Relaxed surfaces of GeO2Sc2Bi (P4/nmm)

Miller indices refer to the conventional cell with roughly a = 3.7 Å, c = 15.1 Å. A slab's termination, or an adsorbate's site, needn't be the most stable one. Unless it was free, the lattice is the bulk crystal's, which may come from another functional.

A (001) slab (4 Bi, 4 Ge, 8 O and 8 Sc atoms), relaxed in PBEsol:
24
Lattice="5.1666 0 0 0 5.1666 0 0 0 28.2753" pbc="T T F"
Bi 4.207 1.291 7.352
Bi 0.945 3.874 7.352
Sc 1.252 1.294 9.786
Sc 3.897 3.876 9.786
O 2.575 0.002 10.712
O 2.575 2.585 10.712
O 5.158 0.002 10.78
O 5.158 2.585 10.78
Sc 3.846 1.292 11.71
Sc 1.304 3.878 11.71
Ge 2.576 0.001 14.13
Ge 5.159 0.001 14.139
Ge 2.575 2.584 14.122
Ge 5.159 2.585 14.13
Sc 1.285 1.273 16.551
Sc 3.866 3.897 16.551
O 2.575 0.001 17.549
O 5.158 0.002 17.549
O 2.575 2.585 17.481
O 5.159 2.585 17.481
Sc 3.868 1.324 18.474
Sc 1.283 3.845 18.474
Bi 1.289 1.632 20.91
Bi 3.873 3.536 20.91
